Relaxed structures from a DFT study of an adatom of Al on free-standing monolayer 1T-ZrS2

They can include metastable forms and reference structures, such as a clean host or a free molecule. Learned potentials proposed many of the starting structures, and made any amorphous part.

A slab (AlS72Zr36, charge +1, net moment 2 μB), relaxed in r2SCAN+rVV10:
109
Lattice="22.0701 0 0 -11.035 19.1132 0 0 0 19" pbc="T T F"
S 16.511 1.101 7.548
S 20.224 1.063 7.481
S 18.336 4.261 7.543
S 11.017 16.932 7.547
S 1.884 1.105 7.553
S 0.057 4.269 7.558
S -1.839 7.438 7.608
S -3.688 10.617 7.634
S 0.011 10.616 7.635
S -5.525 13.797 7.632
S -1.839 13.804 7.636
S 1.847 13.797 7.637
S 7.366 16.932 7.556
S -7.353 16.987 7.609
S -3.676 17 7.632
S -0.003 16.999 7.636
S 3.674 16.987 7.607
S 5.536 1.094 7.657
S 9.195 1.088 7.669
S 12.855 1.092 7.654
S 3.723 4.276 7.651
S 7.36 4.267 7.72
S 11.029 4.264 7.71
S 14.666 4.273 7.653
S 1.876 7.435 7.661
S 5.534 7.429 7.721
S 9.193 7.433 7.747
S 12.855 7.428 7.71
S 16.517 7.434 7.651
S 3.7 10.606 7.677
S 7.367 10.607 7.717
S 11.019 10.605 7.715
S 14.69 10.606 7.663
S 5.534 13.772 7.66
S 9.192 13.751 7.652
S 12.855 13.773 7.653
Zr -1.839 3.256 8.811
Zr -10.973 19.078 8.807
Zr 7.296 19.078 8.816
Zr 1.945 3.246 9.005
Zr 16.454 3.244 9
Zr -3.686 6.401 9.046
Zr 0.004 6.404 9.05
Zr 9.197 15.809 9.003
Zr -9.171 15.907 9.047
Zr 5.494 15.908 9.049
Zr -7.326 19.101 9.049
Zr 3.65 19.105 9.047
Zr 9.198 3.19 9.147
Zr 14.698 6.407 9.148
Zr -5.518 9.568 9.083
Zr -1.841 9.568 9.06
Zr 1.836 9.569 9.091
Zr 12.872 9.555 9.143
Zr -7.347 12.736 9.084
Zr -3.677 12.744 9.075
Zr -0.005 12.745 9.077
Zr 3.667 12.739 9.09
Zr -5.507 15.921 9.059
Zr -1.84 15.924 9.075
Zr 1.83 15.924 9.061
Zr -3.669 19.106 9.088
Zr -0.009 19.107 9.086
Zr 5.559 3.181 9.157
Zr 12.836 3.183 9.152
Zr 3.696 6.408 9.161
Zr 7.366 6.374 9.191
Zr 11.031 6.376 9.186
Zr 9.199 9.549 9.189
Zr 5.523 9.555 9.152
Zr 7.335 12.709 9.159
Zr 11.06 12.71 9.151
S -1.838 5.238 10.417
S -9.256 18.087 10.415
S 5.581 18.088 10.419
S -0.077 2.077 10.453
S 3.634 2.113 10.507
S 14.763 2.116 10.511
S 18.467 2.083 10.451
S 1.808 5.272 10.512
S 16.584 5.274 10.507
S -3.666 8.475 10.512
S -0.013 8.477 10.511
S -5.508 11.685 10.524
S -1.839 11.674 10.514
S 1.832 11.686 10.53
S -7.366 14.886 10.512
S -3.683 14.869 10.511
S 0.006 14.87 10.516
S 3.689 14.886 10.511
S 7.376 14.913 10.513
S 11.023 14.909 10.506
S -5.539 18.049 10.512
S -1.837 18.042 10.527
S 1.863 18.052 10.511
S 9.2 18.14 10.453
S 7.355 2.098 10.582
S 11.041 2.097 10.573
S 5.503 5.298 10.598
S 9.199 5.293 10.619
S 12.896 5.299 10.592
S 3.656 8.504 10.584
S 7.346 8.503 10.618
S 11.052 8.502 10.62
S 14.74 8.504 10.571
S 5.499 11.697 10.58
S 9.2 11.701 10.596
S 12.897 11.696 10.576
Al 20.229 1.063 11.519

A slab (AlS72Zr36, charge +2, net moment 1 μB), relaxed in HSE06:
109
Lattice="22.0655 0 0 -11.0328 19.1093 0 0 0 19" pbc="T T F"
S 11.033 16.986 7.461
S 1.906 1.078 7.557
S 20.16 1.078 7.555
S 0.001 4.252 7.614
S -1.851 7.427 7.641
S 1.853 7.427 7.643
S -3.687 10.606 7.639
S 0.001 10.616 7.638
S 3.689 10.607 7.644
S 9.214 13.735 7.558
S 12.851 13.736 7.556
S -5.512 13.799 7.61
S -1.835 13.815 7.64
S 1.837 13.815 7.643
S 5.513 13.799 7.616
S -7.309 17.036 7.555
S 7.307 17.035 7.556
S 5.574 1.095 7.676
S 16.492 1.094 7.675
S 3.723 4.246 7.672
S 18.344 4.246 7.669
S 5.547 7.414 7.693
S 16.519 7.413 7.69
S 7.378 10.578 7.673
S 11.033 10.551 7.677
S 14.687 10.578 7.669
S -3.655 17.026 7.669
S 0.001 17.021 7.691
S 3.657 17.025 7.672
S 9.202 1.085 7.753
S 12.865 1.085 7.753
S 7.379 4.241 7.754
S 11.033 4.247 7.79
S 14.687 4.241 7.752
S 9.21 7.414 7.754
S 12.855 7.414 7.753
Zr -0.001 0.07 8.786
Zr -9.134 15.889 8.788
Zr 9.133 15.89 8.787
Zr 3.79 0.064 9.001
Zr 18.277 0.064 9.001
Zr -1.844 3.22 9.042
Zr 1.845 3.219 9.044
Zr 11.033 12.611 9.004
Zr -7.327 12.717 9.04
Zr 7.328 12.717 9.045
Zr -5.483 15.911 9.039
Zr 5.484 15.911 9.045
Zr -3.675 6.383 9.088
Zr 0.001 6.384 9.055
Zr 3.676 6.383 9.091
Zr -5.503 9.549 9.087
Zr 5.504 9.55 9.091
Zr -1.834 9.557 9.069
Zr 1.835 9.557 9.072
Zr -3.665 12.732 9.05
Zr 0 12.735 9.07
Zr 3.665 12.732 9.057
Zr -1.828 15.916 9.088
Zr 1.829 15.916 9.091
Zr 11.033 0.005 9.172
Zr 5.535 3.225 9.177
Zr 9.201 3.189 9.225
Zr 12.865 3.19 9.225
Zr 16.532 3.225 9.174
Zr 7.359 6.368 9.172
Zr 11.033 6.361 9.225
Zr 14.707 6.367 9.171
Zr 9.169 9.519 9.178
Zr 12.898 9.519 9.176
Zr -3.633 19.105 9.176
Zr 3.634 19.105 9.176
S 0 2.043 10.394
S -7.423 14.903 10.392
S 7.426 14.904 10.396
S 11.033 14.965 10.419
S -9.282 17.998 10.418
S 9.28 17.999 10.418
S 3.64 2.084 10.502
S 18.426 2.085 10.5
S -1.823 5.288 10.497
S 1.823 5.288 10.499
S -3.666 8.5 10.518
S 0 8.487 10.499
S 3.667 8.499 10.521
S -5.525 11.702 10.495
S -1.845 11.681 10.497
S 1.844 11.681 10.5
S 5.526 11.702 10.5
S 9.21 11.73 10.504
S 12.859 11.731 10.502
S -3.703 14.859 10.495
S -0.001 14.85 10.519
S 3.703 14.86 10.5
S -5.569 18.033 10.5
S 5.57 18.035 10.502
S 7.333 2.109 10.612
S 11.033 2.103 10.64
S 14.734 2.111 10.611
S 5.486 5.321 10.584
S 9.177 5.318 10.64
S 12.89 5.319 10.64
S 16.58 5.321 10.582
S 7.329 8.513 10.585
S 11.034 8.52 10.613
S 14.738 8.513 10.582
S -1.843 18.014 10.582
S 1.843 18.015 10.584
Al 11.033 16.988 11.539

A slab (AlS72Zr36, charge +2, net moment 1 μB), relaxed in HSE06:
109
Lattice="22.0655 0 0 -11.0328 19.1093 0 0 0 19" pbc="T T F"
S 1.939 1.123 7.431
S 20.121 1.124 7.44
S 11.03 16.87 7.427
S -0.003 4.237 7.628
S 12.862 13.712 7.646
S -7.364 16.993 7.61
S 7.36 16.994 7.626
S 5.588 1.116 7.651
S 9.209 1.094 7.746
S 16.479 1.115 7.666
S 3.756 4.285 7.66
S 18.308 4.282 7.668
S -1.862 7.429 7.691
S 1.861 7.432 7.692
S -3.695 10.602 7.708
S 0.002 10.612 7.693
S 3.696 10.606 7.719
S 14.691 10.587 7.746
S 9.199 13.714 7.654
S -5.527 13.779 7.673
S -1.837 13.8 7.684
S 1.843 13.802 7.693
S 5.526 13.783 7.691
S -3.664 17.007 7.673
S 0.004 17.008 7.707
S 3.668 17.007 7.69
S 12.862 1.093 7.753
S 7.387 4.268 7.773
S 11.035 4.263 7.808
S 14.68 4.265 7.78
S 5.547 7.429 7.758
S 9.207 7.423 7.81
S 12.859 7.421 7.809
S 16.518 7.425 7.755
S 7.373 10.59 7.756
S 11.031 10.577 7.771
Zr -0.002 0 8.465
Zr 3.772 0.045 8.948
Zr 12.879 15.819 8.944
Zr 18.295 0.045 8.966
Zr 1.925 3.242 8.959
Zr 20.141 3.244 8.968
Zr 9.187 15.82 8.953
Zr 0 6.385 9.078
Zr -1.835 9.563 9.121
Zr 1.835 9.563 9.126
Zr -7.331 12.711 9.141
Zr -3.668 12.739 9.111
Zr 0 12.739 9.123
Zr 3.668 12.739 9.127
Zr -5.503 15.917 9.056
Zr -1.833 15.917 9.109
Zr 1.834 15.917 9.121
Zr 5.504 15.918 9.078
Zr -3.64 19.104 9.142
Zr 11.033 0 9.168
Zr 5.565 3.213 9.176
Zr 9.208 3.192 9.228
Zr 12.857 3.192 9.234
Zr 16.501 3.213 9.189
Zr -3.691 6.405 9.16
Zr 3.69 6.405 9.158
Zr 7.368 6.379 9.234
Zr 14.697 6.379 9.236
Zr 9.192 9.539 9.233
Zr 12.873 9.539 9.228
Zr -5.516 9.555 9.17
Zr 5.516 9.555 9.179
Zr 7.331 12.711 9.155
Zr 11.033 12.683 9.171
Zr 3.641 19.104 9.158
Zr 11.033 6.37 9.268
S 0.004 1.964 10.327
S -9.325 18.122 10.316
S 9.332 18.123 10.324
S 3.62 2.086 10.461
S 18.448 2.088 10.474
S -1.821 5.242 10.5
S 1.822 5.238 10.496
S -0.002 8.463 10.543
S -7.404 14.913 10.478
S -3.706 14.88 10.526
S 3.703 14.88 10.543
S 7.409 14.913 10.493
S 11.036 14.931 10.456
S -5.582 18.064 10.48
S 5.583 18.067 10.499
S 7.332 2.099 10.61
S 11.03 2.098 10.645
S 14.732 2.102 10.622
S 5.487 5.296 10.617
S 16.578 5.3 10.623
S -3.658 8.495 10.587
S 3.656 8.491 10.592
S 14.731 8.509 10.646
S -5.509 11.701 10.577
S -1.841 11.681 10.552
S 1.836 11.68 10.559
S 5.509 11.699 10.591
S 9.191 11.711 10.613
S 12.879 11.712 10.607
S -0.004 14.864 10.552
S -1.853 18.029 10.576
S 1.848 18.031 10.586
S 9.183 5.299 10.677
S 12.882 5.302 10.679
S 7.336 8.505 10.651
S 11.034 8.508 10.676
Al -11.022 19.101 11.573

A slab (AlS72Zr36, charge +1), relaxed in HSE06:
109
Lattice="22.0655 0 0 -11.0328 19.1093 0 0 0 19" pbc="T T F"
S 20.226 1.062 7.206
S 1.875 1.089 7.277
S 16.513 1.09 7.282
S 0.041 4.263 7.279
S 18.345 4.264 7.28
S -1.839 7.439 7.323
S -3.685 10.615 7.348
S 0.009 10.615 7.349
S -5.522 13.795 7.348
S -1.838 13.801 7.348
S 1.845 13.795 7.35
S 7.36 16.942 7.279
S 11.026 16.941 7.277
S -7.349 16.983 7.322
S -3.675 16.994 7.348
S -0.002 16.994 7.349
S 3.671 16.983 7.325
S 5.531 1.084 7.357
S 9.194 1.08 7.374
S 12.857 1.083 7.359
S 3.697 4.258 7.366
S 7.358 4.259 7.405
S 11.03 4.258 7.405
S 14.692 4.257 7.368
S 1.866 7.434 7.358
S 5.528 7.428 7.407
S 9.194 7.431 7.426
S 12.86 7.428 7.405
S 16.523 7.433 7.357
S 3.694 10.607 7.376
S 7.364 10.608 7.407
S 11.023 10.607 7.405
S 14.694 10.607 7.373
S 5.528 13.778 7.359
S 9.193 13.778 7.365
S 12.86 13.777 7.356
Zr -1.84 3.216 8.589
Zr -11.007 19.093 8.586
Zr 7.328 19.094 8.589
Zr 1.88 3.209 8.739
Zr 16.509 3.208 8.747
Zr -3.678 6.386 8.749
Zr 0.001 6.386 8.748
Zr -9.181 15.915 8.747
Zr 9.194 15.875 8.74
Zr -7.342 19.103 8.748
Zr 5.533 3.183 8.827
Zr 9.194 3.187 8.831
Zr 12.856 3.183 8.828
Zr 3.684 6.385 8.829
Zr 14.704 6.384 8.827
Zr -5.517 9.56 8.789
Zr -1.839 9.563 8.769
Zr 1.839 9.56 8.791
Zr 5.518 9.553 8.833
Zr 12.87 9.553 8.831
Zr -7.351 12.737 8.789
Zr -3.676 12.741 8.778
Zr -0.001 12.74 8.779
Zr 3.673 12.737 8.792
Zr 7.345 12.726 8.829
Zr 11.043 12.725 8.827
Zr -5.51 15.921 8.768
Zr -1.839 15.923 8.779
Zr 1.831 15.92 8.77
Zr 5.503 15.916 8.75
Zr -3.674 19.107 8.79
Zr -0.005 19.107 8.791
Zr 3.663 19.102 8.752
Zr 7.358 6.371 8.859
Zr 11.03 6.371 8.858
Zr 9.194 9.551 8.859
S -0.068 2.083 10.134
S 18.457 2.084 10.138
S -1.839 5.254 10.134
S -9.243 18.075 10.133
S 5.564 18.075 10.136
S 9.195 18.125 10.135
S 3.642 2.111 10.203
S 14.744 2.111 10.207
S 1.81 5.283 10.204
S 16.577 5.286 10.206
S -3.668 8.477 10.203
S -0.01 8.476 10.203
S -5.512 11.681 10.219
S -1.839 11.673 10.209
S 1.834 11.681 10.221
S -7.366 14.88 10.202
S -3.682 14.865 10.209
S 0.004 14.865 10.21
S 3.688 14.88 10.204
S 7.363 14.9 10.204
S 11.026 14.899 10.203
S -5.536 18.048 10.202
S -1.839 18.042 10.22
S 1.857 18.048 10.205
S 7.349 2.108 10.251
S 11.038 2.108 10.251
S 5.501 5.299 10.266
S 9.194 5.297 10.282
S 12.887 5.3 10.266
S 3.661 8.495 10.253
S 7.347 8.498 10.283
S 11.042 8.498 10.282
S 14.727 8.496 10.251
S 5.506 11.691 10.253
S 9.195 11.695 10.266
S 12.882 11.691 10.25
Al 20.237 1.057 11.794

A slab (AlS72Zr36, charge +1), relaxed in HSE06:
109
Lattice="22.0655 0 0 -11.0328 19.1093 0 0 0 19" pbc="T T F"
S 1.912 1.104 7.166
S 20.153 1.104 7.166
S 11.033 16.901 7.167
S 5.553 1.085 7.327
S 16.512 1.085 7.327
S 0 4.256 7.296
S 3.717 4.267 7.327
S 18.349 4.267 7.326
S 9.196 13.757 7.329
S 12.869 13.757 7.328
S -7.347 16.981 7.296
S 7.347 16.981 7.297
S 9.202 1.075 7.382
S 12.864 1.075 7.382
S 7.371 4.256 7.389
S 11.033 4.254 7.406
S 14.695 4.256 7.388
S -1.851 7.437 7.351
S 1.851 7.437 7.351
S 5.531 7.432 7.383
S 9.2 7.429 7.408
S 12.865 7.429 7.407
S 16.534 7.432 7.382
S -3.685 10.612 7.371
S 0 10.617 7.365
S 3.686 10.612 7.372
S 7.362 10.604 7.384
S 11.032 10.599 7.391
S 14.703 10.604 7.383
S -5.518 13.788 7.351
S -1.838 13.801 7.364
S 1.838 13.801 7.365
S 5.518 13.788 7.352
S -3.667 16.994 7.35
S 0 16.995 7.37
S 3.667 16.994 7.351
Zr 0 0 8.337
Zr 3.714 0.015 8.68
Zr 18.351 0.015 8.68
Zr 1.87 3.21 8.68
Zr 20.195 3.21 8.68
Zr 9.188 15.885 8.681
Zr 12.877 15.885 8.681
Zr 7.37 -0.001 8.795
Zr 11.033 0.001 8.814
Zr 14.695 -0.001 8.795
Zr 5.534 3.195 8.801
Zr 9.199 3.188 8.834
Zr 12.866 3.188 8.834
Zr 16.531 3.195 8.8
Zr -3.684 6.384 8.795
Zr 0 6.38 8.754
Zr 3.684 6.384 8.797
Zr 7.361 6.373 8.835
Zr 14.705 6.373 8.834
Zr 9.194 9.548 8.836
Zr 12.871 9.548 8.835
Zr -5.517 9.554 8.814
Zr -1.838 9.559 8.793
Zr 1.838 9.559 8.794
Zr 5.517 9.554 8.816
Zr -7.346 12.727 8.796
Zr -3.674 12.739 8.793
Zr 0 12.74 8.8
Zr 3.674 12.739 8.794
Zr 7.346 12.727 8.798
Zr 11.033 12.719 8.803
Zr -5.508 15.92 8.754
Zr -1.836 15.922 8.792
Zr 1.836 15.922 8.793
Zr 5.508 15.92 8.755
Zr 11.033 6.37 8.851
S 0 2.004 10.049
S -9.298 18.108 10.05
S 9.298 18.108 10.05
S 3.636 2.1 10.156
S 7.338 2.114 10.241
S 14.727 2.114 10.241
S 18.429 2.1 10.156
S -1.826 5.262 10.175
S 1.826 5.262 10.176
S 5.5 5.298 10.242
S 16.566 5.298 10.241
S -3.669 8.486 10.235
S 0 8.471 10.215
S 3.669 8.486 10.237
S -5.518 11.689 10.236
S -1.841 11.677 10.229
S 1.84 11.677 10.23
S 5.518 11.689 10.237
S 9.194 11.697 10.244
S 12.872 11.697 10.243
S -7.389 14.898 10.176
S -3.696 14.874 10.214
S 0 14.865 10.229
S 3.696 14.874 10.215
S 7.389 14.898 10.177
S 11.033 14.911 10.157
S -1.849 18.044 10.235
S 1.849 18.044 10.235
S -5.563 18.06 10.175
S 5.563 18.061 10.176
S 11.033 2.115 10.261
S 9.188 5.304 10.274
S 12.878 5.305 10.273
S 7.348 8.497 10.263
S 11.033 8.5 10.274
S 14.718 8.497 10.262
Al 0 0.001 11.834

A slab (AlS72Zr36, charge +1, net moment 2 μB), relaxed in HSE06:
109
Lattice="22.0655 0 0 -11.0328 19.1093 0 0 0 19" pbc="T T F"
S 16.506 1.101 7.546
S 20.215 1.062 7.478
S 18.328 4.257 7.542
S 11.009 16.929 7.544
S 1.879 1.107 7.556
S 0.056 4.267 7.562
S -1.841 7.437 7.609
S -3.689 10.614 7.636
S 0.008 10.613 7.639
S 9.187 13.742 7.649
S -5.525 13.792 7.632
S -1.84 13.8 7.638
S 1.844 13.793 7.639
S 7.363 16.928 7.554
S -7.353 16.983 7.607
S -3.677 16.996 7.634
S -0.005 16.995 7.637
S 3.671 16.983 7.605
S 5.534 1.096 7.659
S 9.192 1.089 7.672
S 12.849 1.094 7.654
S 3.724 4.277 7.656
S 7.357 4.267 7.726
S 11.024 4.264 7.714
S 14.656 4.274 7.651
S 1.876 7.434 7.665
S 5.532 7.426 7.728
S 12.849 7.426 7.712
S 16.51 7.431 7.651
S 3.698 10.602 7.681
S 7.364 10.601 7.72
S 11.013 10.6 7.717
S 14.684 10.602 7.662
S 5.531 13.766 7.66
S 12.85 13.767 7.65
S 9.189 7.431 7.753
Zr -1.842 3.254 8.809
Zr -10.976 19.073 8.803
Zr 7.295 19.076 8.812
Zr 1.949 3.249 8.998
Zr 16.443 3.249 8.99
Zr -3.69 6.399 9.039
Zr 0 6.402 9.044
Zr 9.196 15.798 8.992
Zr -9.174 15.902 9.036
Zr 5.495 15.906 9.038
Zr -7.328 19.095 9.039
Zr 3.65 19.104 9.036
Zr 9.197 3.191 9.144
Zr 12.833 3.184 9.145
Zr 14.693 6.408 9.142
Zr -5.521 9.565 9.079
Zr -1.846 9.565 9.056
Zr 1.833 9.568 9.087
Zr 5.522 9.554 9.149
Zr 12.87 9.553 9.139
Zr -7.35 12.732 9.078
Zr -3.681 12.739 9.069
Zr -0.007 12.742 9.072
Zr 3.666 12.737 9.083
Zr 11.059 12.705 9.143
Zr -5.511 15.915 9.052
Zr -1.841 15.92 9.069
Zr 1.831 15.922 9.054
Zr -3.67 19.101 9.081
Zr -0.009 19.104 9.078
Zr 5.56 3.179 9.156
Zr 3.694 6.41 9.161
Zr 7.365 6.374 9.192
Zr 11.03 6.377 9.184
Zr 9.2 9.548 9.187
Zr 7.334 12.706 9.152
S -0.087 2.073 10.436
S 18.462 2.081 10.434
S -1.84 5.237 10.403
S -9.256 18.083 10.398
S 5.578 18.084 10.403
S 9.195 18.139 10.435
S 3.63 2.113 10.495
S 14.759 2.117 10.496
S 1.806 5.27 10.5
S 16.579 5.273 10.494
S -3.667 8.473 10.499
S -0.015 8.475 10.499
S -5.508 11.683 10.512
S -1.841 11.672 10.501
S 1.831 11.685 10.517
S -7.368 14.884 10.496
S -3.684 14.866 10.497
S 0.006 14.868 10.501
S 3.688 14.885 10.495
S 7.374 14.91 10.498
S 11.02 14.906 10.491
S -5.541 18.046 10.496
S -1.838 18.039 10.512
S 1.863 18.049 10.494
S 7.353 2.096 10.57
S 11.038 2.097 10.561
S 5.499 5.297 10.59
S 9.197 5.292 10.61
S 12.893 5.299 10.581
S 3.653 8.505 10.574
S 7.343 8.503 10.61
S 11.05 8.502 10.612
S 14.738 8.504 10.561
S 5.496 11.696 10.568
S 9.198 11.7 10.584
S 12.894 11.696 10.565
Al 20.218 1.06 11.522

A slab (AlS72Zr36, net moment 1 μB), relaxed in HSE06:
109
Lattice="22.0655 0 0 -11.0328 19.1093 0 0 0 19" pbc="T T F"
S 20.239 1.059 7.231
S 1.876 1.08 7.292
S 16.511 1.086 7.3
S 0.039 4.261 7.283
S 18.349 4.271 7.303
S -1.838 7.44 7.35
S 7.364 16.943 7.286
S 11.038 16.943 7.298
S -7.345 16.98 7.347
S 5.534 1.078 7.379
S 9.196 1.075 7.399
S 12.857 1.081 7.384
S 3.7 4.255 7.378
S 7.36 4.255 7.416
S 11.033 4.258 7.425
S 14.694 4.258 7.382
S 1.863 7.434 7.376
S 5.529 7.428 7.415
S 9.197 7.431 7.441
S 12.863 7.428 7.427
S 16.525 7.437 7.387
S -3.683 10.616 7.383
S 0.007 10.617 7.38
S 3.692 10.609 7.39
S 7.367 10.608 7.419
S 11.029 10.609 7.422
S 14.7 10.609 7.405
S -5.517 13.795 7.385
S -1.838 13.801 7.387
S 1.843 13.795 7.379
S 5.528 13.779 7.378
S 9.199 13.778 7.38
S 12.867 13.776 7.384
S -3.672 16.99 7.383
S -0.002 16.991 7.38
S 3.672 16.982 7.351
Zr -1.839 3.21 8.618
Zr -11.011 19.096 8.628
Zr 7.335 19.097 8.614
Zr 3.683 0 8.772
Zr 7.357 -0.002 8.819
Zr 1.87 3.204 8.752
Zr 5.524 3.182 8.842
Zr 16.512 3.207 8.761
Zr -3.674 6.38 8.779
Zr 0.004 6.373 8.774
Zr 3.678 6.38 8.838
Zr -5.513 9.558 8.824
Zr -1.832 9.555 8.805
Zr 1.842 9.555 8.817
Zr 5.515 9.554 8.846
Zr -7.351 12.739 8.823
Zr -3.673 12.74 8.82
Zr 0.005 12.738 8.819
Zr 3.679 12.737 8.818
Zr 7.346 12.732 8.842
Zr 11.039 12.733 8.848
Zr -9.189 15.92 8.775
Zr -5.515 15.926 8.805
Zr -1.836 15.923 8.819
Zr 1.841 15.919 8.804
Zr 5.515 15.92 8.776
Zr 9.193 15.886 8.755
Zr -0.001 19.106 8.821
Zr 3.671 19.102 8.779
Zr 9.191 3.187 8.851
Zr 12.858 3.181 8.851
Zr 7.352 6.373 8.869
Zr 11.028 6.371 8.875
Zr 14.706 6.383 8.854
Zr 9.189 9.554 8.872
Zr 12.868 9.555 8.855
S -0.067 2.088 10.166
S 3.64 2.116 10.232
S 14.746 2.114 10.23
S 18.457 2.082 10.172
S -1.84 5.255 10.163
S 1.813 5.283 10.228
S 16.575 5.281 10.232
S -3.668 8.474 10.238
S -0.006 8.471 10.237
S -1.837 11.671 10.248
S -7.369 14.879 10.236
S 0.007 14.865 10.247
S 3.693 14.879 10.238
S 7.364 14.897 10.228
S 11.02 14.9 10.234
S 1.86 18.05 10.237
S -9.24 18.074 10.165
S -5.537 18.053 10.234
S 5.563 18.076 10.162
S 9.19 18.125 10.169
S 7.347 2.112 10.272
S 11.038 2.112 10.28
S 5.499 5.3 10.28
S 9.191 5.299 10.301
S 12.884 5.3 10.288
S 3.663 8.493 10.272
S 7.345 8.497 10.302
S 11.038 8.498 10.302
S 14.723 8.493 10.283
S -5.514 11.68 10.257
S 1.837 11.679 10.252
S 5.509 11.69 10.275
S 9.192 11.695 10.284
S 12.878 11.69 10.278
S -3.683 14.867 10.25
S -1.839 18.046 10.254
Al 20.221 1.063 11.769

A slab (AlS72Zr36, net moment 1 μB), relaxed in HSE06:
109
Lattice="22.0655 0 0 -11.0328 19.1093 0 0 0 19" pbc="T T F"
S 1.917 1.111 7.19
S 20.148 1.111 7.191
S 11.032 16.903 7.182
S 0 4.273 7.326
S -7.344 16.985 7.328
S 7.342 16.984 7.329
S 5.553 1.093 7.361
S 9.203 1.084 7.428
S 12.862 1.083 7.426
S 16.513 1.09 7.356
S 3.718 4.276 7.357
S 7.375 4.266 7.447
S 14.689 4.265 7.441
S 18.349 4.275 7.351
S -1.853 7.442 7.392
S 1.856 7.442 7.397
S 5.537 7.434 7.443
S 16.528 7.434 7.435
S -3.688 10.611 7.42
S 0.001 10.618 7.411
S 3.689 10.611 7.427
S 7.365 10.599 7.443
S 14.699 10.599 7.436
S 9.196 13.749 7.369
S 12.867 13.75 7.367
S -5.519 13.786 7.393
S -1.838 13.802 7.408
S 1.839 13.801 7.41
S 5.518 13.785 7.398
S -3.666 16.998 7.384
S 0 17 7.414
S 3.666 16.997 7.385
S 11.032 4.261 7.465
S 9.201 7.429 7.479
S 12.862 7.428 7.474
S 11.031 10.592 7.454
Zr 0 0.005 8.367
Zr 3.709 0.021 8.719
Zr 18.356 0.021 8.719
Zr 1.866 3.203 8.713
Zr 20.199 3.204 8.712
Zr 9.191 15.889 8.705
Zr 12.874 15.889 8.705
Zr 7.365 0.006 8.838
Zr 14.701 0.007 8.837
Zr 5.527 3.192 8.844
Zr 16.539 3.191 8.838
Zr 0 6.369 8.792
Zr 3.681 6.373 8.846
Zr 18.384 6.372 8.838
Zr -1.838 9.553 8.841
Zr 1.837 9.554 8.845
Zr -7.346 12.73 8.843
Zr -3.673 12.741 8.838
Zr 0 12.743 8.846
Zr 3.673 12.741 8.843
Zr 7.346 12.731 8.848
Zr -5.51 15.927 8.792
Zr -1.838 15.931 8.836
Zr 1.838 15.931 8.838
Zr 5.51 15.928 8.795
Zr 11.033 0.007 8.862
Zr 9.196 3.185 8.894
Zr 12.871 3.185 8.891
Zr 7.358 6.366 8.901
Zr 11.033 6.362 8.924
Zr 14.708 6.366 8.894
Zr 9.194 9.545 8.906
Zr 12.872 9.545 8.901
Zr -5.516 9.55 8.869
Zr 5.516 9.55 8.878
Zr 11.033 12.72 8.854
S 0 1.995 10.089
S -9.302 18.106 10.083
S 9.302 18.107 10.083
S 3.631 2.095 10.195
S 18.433 2.096 10.193
S -1.823 5.255 10.217
S 1.82 5.254 10.221
S -7.395 14.904 10.216
S 7.396 14.905 10.219
S 11.033 14.917 10.19
S -5.567 18.057 10.217
S 5.567 18.059 10.217
S 7.332 2.108 10.299
S 11.034 2.107 10.318
S 14.735 2.109 10.296
S 5.493 5.291 10.301
S 9.185 5.298 10.345
S 12.884 5.299 10.341
S 16.572 5.291 10.294
S -3.667 8.481 10.288
S -0.002 8.468 10.26
S 3.665 8.482 10.295
S 7.344 8.497 10.331
S 11.034 8.501 10.349
S 14.723 8.497 10.323
S -5.517 11.693 10.284
S -1.842 11.678 10.276
S 1.84 11.679 10.279
S 5.517 11.694 10.291
S 9.194 11.705 10.301
S 12.873 11.705 10.298
S -3.698 14.876 10.255
S -0.001 14.868 10.275
S 3.698 14.877 10.258
S -1.851 18.042 10.281
S 1.852 18.043 10.282
Al -11.034 19.107 11.818
